Relaxed structures from a DFT study of these cases:
- tetrakis(dimethylamido)hafnium adsorbed on a full inhibitor layer of butylphosphonic acid (bound by BuPO3H2 + OH* → PC4H10O3* + H2O; 3.4 per nm²), less one molecule per cell, on amorphous SiO2 with 4.1 OH per nm²
- the reaction O-H* + Hf(NMe2)4 → O-Hf(NMe2)3* + HNMe2 (Hf(NMe2)4 = tetrakis(dimethylamido)hafnium) at a full inhibitor layer of butylphosphonic acid (bound by BuPO3H2 + OH* → PC4H10O3* + H2O; 3.4 per nm²), less one molecule per cell, on amorphous SiO2 with 4.1 OH per nm²
- the reaction [C4H9O3P]H* + Hf(NMe2)4 → [C4H9O3P]Hf(NMe2)3* + HNMe2 (Hf(NMe2)4 = tetrakis(dimethylamido)hafnium) at a full inhibitor layer of butylphosphonic acid (bound by BuPO3H2 + OH* → PC4H10O3* + H2O; 3.4 per nm²), less one molecule per cell, on amorphous SiO2 with 4.1 OH per nm²
- the reaction O-H* + Hf(NMe2)4 → O-Hf(NMe2)3* + HNMe2 (Hf(NMe2)4 = tetrakis(dimethylamido)hafnium) at a full inhibitor layer of butylphosphonic acid (bound by BuPO3H2 + OH* → PC4H10O3* + H2O; 3.4 per nm²) on amorphous SiO2 with 4.1 OH per nm²
- the reaction [C4H9O3P]H* + Hf(NMe2)4 → [C4H9O3P]Hf(NMe2)3* + HNMe2 (Hf(NMe2)4 = tetrakis(dimethylamido)hafnium) at a full inhibitor layer of butylphosphonic acid (bound by BuPO3H2 + OH* → PC4H10O3* + H2O; 3.4 per nm²) on amorphous SiO2 with 4.1 OH per nm²
- tetrakis(dimethylamido)hafnium adsorbed on a full inhibitor layer of butylphosphonic acid (bound by BuPO3H2 + OH* → PC4H10O3* + H2O; 3.4 per nm²) on amorphous SiO2 with 4.1 OH per nm²

They can include metastable forms and reference structures, such as a clean host or a free molecule. Learned potentials proposed many of the starting structures, and made any amorphous part.

A slab (C22H65HfN3O68P4Si29), relaxed in r2SCAN+rVV10 with the first 34 atoms held:
192
Lattice="12.0481 0 0 -0.1842 12.0409 0 0 0 30" pbc="T T F"
H 6.495 8.504 6
H 1.397 2.37 6.221
H 5.891 4.253 6.189
H 11.44 11.547 6.236
O 0.269 11.591 6.618
O 0.771 2.226 6.933
O 8.161 3.645 7.092
H 10.633 4.226 7.212
Si 6.606 3.958 7.436
Si 6.571 8.685 7.449
Si 0.771 0.764 7.654
O 7.192 10.182 7.744
H 2.94 4.14 7.884
Si 9.444 3.98 8.027
O 5.941 2.668 8.148
O 7.549 7.546 8.092
O 5.076 8.57 8.086
O 2.237 0.405 8.21
O 6.488 5.182 8.481
O 9.145 0.083 8.704
O 11.695 0.874 8.784
O 9.067 5.368 8.81
O 3.884 10.753 8.875
O 9.703 2.679 8.951
Si 7.654 6.183 8.968
Si 7.948 10.878 9.001
Si 3.326 0.06 9.346
Si 10.2 1.178 9.301
Si 4.285 9.267 9.312
O 8.806 9.659 9.647
O 2.968 8.441 9.835
O 6.863 11.426 10.101
O 5.329 9.28 10.562
O 2.308 11.819 10.685
Si 3.002 4.297 9.333
O 2.995 5.891 9.485
O 4.47 1.165 9.661
Si 5.357 2.52 9.662
O 4.373 3.748 9.985
O 1.794 3.594 10.157
O 7.32 6.46 10.518
Si 2.859 7.03 10.589
O 6.53 2.648 10.784
O 10.335 1.095 10.903
Si 9.2 9.481 11.215
O 1.421 6.826 11.316
O 10.685 10.014 11.476
O 11.722 3.271 11.554
O 4.147 7.035 11.592
Si 1.289 3.308 11.674
O 9.03 7.969 11.739
Si 7.095 11.489 11.707
O 9.034 3.171 11.791
Si 10.447 2.357 11.926
Si 4.991 8.403 11.926
O 7.927 0.873 12.029
Si 7.589 2.448 11.993
Si 7.686 7.083 11.954
Si 2.009 0.289 12.138
O 8.185 10.371 12.108
O 1.963 1.923 12.218
O 0.319 11.822 12.341
O 6.45 7.999 12.488
O 1.67 4.579 12.645
O 5.858 11.296 12.731
Si 1.146 6.118 12.751
Si 11.44 10.594 12.778
O 3.982 9.244 12.869
O 7.995 5.927 13.024
O 11.663 6.184 13.304
O 0.292 9.346 13.284
O 2.733 11.596 13.268
O 10.755 1.794 13.399
O 7.043 2.779 13.486
O 1.925 7.131 13.79
O 10.389 11.205 13.876
Si 3.361 10.266 13.965
H 4.074 6.49 14.346
Si 10.266 0.678 14.446
Si 1.131 8.47 14.356
H 7.908 10.255 14.366
Si 5.93 11.292 14.389
Si 8.459 5.701 14.553
O 4.985 6.746 14.557
O 8.703 0.945 14.701
O 9.033 4.221 14.735
Si 7.365 1.85 14.79
O 6.169 0.774 14.904
Si 11.247 6.516 14.86
O 2.276 9.469 14.895
O 7.124 10.342 14.918
O 9.653 6.754 14.96
O 4.542 10.703 14.955
O 0.005 7.858 15.36
O 7.175 6.082 15.517
H 9.411 4.046 15.657
P 5.629 5.906 15.741
O 11.094 0.887 15.812
O 5.133 4.511 15.76
O 11.811 5.288 15.757
O 7.39 2.697 16.182
H 11.141 10.183 16.469
H 0.656 10.99 16.623
H 3.283 7.389 16.686
H 5.092 3.38 16.844
H 8.279 9.455 17.011
O 10.048 4.039 17.079
P 11.457 4.524 17.115
C 11.758 10.791 17.138
O 0.507 3.457 17.227
C 5.273 6.798 17.245
H 5.684 7.809 17.164
P 11.088 0.322 17.311
O 5.274 2.639 17.508
H 3.361 5.812 17.467
C 3.761 6.832 17.499
H 9.696 8.528 17.527
P 6.799 2.342 17.598
H 0.205 2.511 17.619
O 9.648 0.078 17.726
C 8.68 8.842 17.827
H 8.07 7.924 17.873
O 7.046 0.916 17.972
H 5.803 6.289 18.057
O 11.851 1.299 18.151
H 11.225 6.657 18.168
H 0.146 8.998 18.235
H 7.593 4.461 18.279
C 11.746 5.725 18.412
H 0.772 5.939 18.406
C -0.04 10.056 18.459
H 4.933 0.249 18.687
C 7.558 3.47 18.746
H 2.049 10.475 18.651
C 3.393 7.483 18.829
H 8.599 3.155 18.86
H 2.304 7.595 18.864
H 3.8 8.499 18.863
N 8.682 9.557 19.083
H 11.096 10.082 19.062
Hf 7.945 11.48 19.121
C 1.14 10.609 19.247
H 4.043 10.757 19.212
H 1.022 11.688 19.378
C 4.727 11.569 19.5
H 10.207 5.232 19.828
C 11.3 5.201 19.78
N 6.043 11.054 19.797
H 5.796 3.869 19.93
H 11.585 4.148 19.891
H 10.1 8.255 19.944
H 3.477 5.669 20.016
C 3.857 6.694 20.046
C 6.816 3.502 20.083
H 4.947 6.643 20.108
H 10.833 0.126 20.183
C 9.118 8.707 20.16
H 8.42 7.869 20.34
H 4.456 0.013 20.38
H 6.722 2.485 20.48
H 1.4 8.852 20.501
H 5.341 9.162 20.466
C 1.298 9.936 20.602
H 7.683 5.378 20.68
H 11.718 7.072 20.759
C 5.929 10.025 20.815
N 8.831 0.186 20.863
H 0.934 5.873 20.932
C 11.895 6.005 20.931
H 3.506 7.157 20.97
C 10.256 0.38 21.072
C 7.53 4.378 21.106
H 9.213 9.271 21.091
H 6.907 9.654 21.127
H 2.18 10.304 21.131
H 0.425 10.123 21.233
H 10.487 1.429 21.314
H 8.53 3.969 21.289
H 5.423 10.411 21.714
H 7.02 0.415 21.892
H 10.437 11.804 21.906
C 8.09 0.533 22.058
H 5.774 4.925 22.251
C 11.315 5.6 22.278
H 10.239 5.793 22.31
H 8.285 1.574 22.356
C 6.761 4.486 22.414
H 11.466 4.534 22.466
H 6.614 3.501 22.863
H 8.197 11.94 22.909
H 7.289 5.108 23.139
H 11.777 6.153 23.097
